Relaxed structures from a DFT study of the gas-phase abstraction SiCl(CH3)3 + H → Si(CH3)3 + HCl

They can include metastable forms and fragments. Learned potentials proposed many of the starting structures.

A free molecule (3 C, 9 H and 1 Si atoms, doublet), relaxed in ωB97X-D3(BJ):
13
pbc="F F F"
C -0.374 -0.68 1.6
H 0.687 -0.564 1.885
H -0.637 -1.744 1.702
H -0.982 -0.107 2.318
Si -0.635 -0.073 -0.16
C -0.178 1.746 -0.286
H 0.885 1.887 -0.02
H -0.782 2.361 0.399
H -0.325 2.129 -1.308
C 0.415 -1.082 -1.349
H 1.484 -0.971 -1.095
H 0.278 -0.749 -2.389
H 0.164 -2.153 -1.298
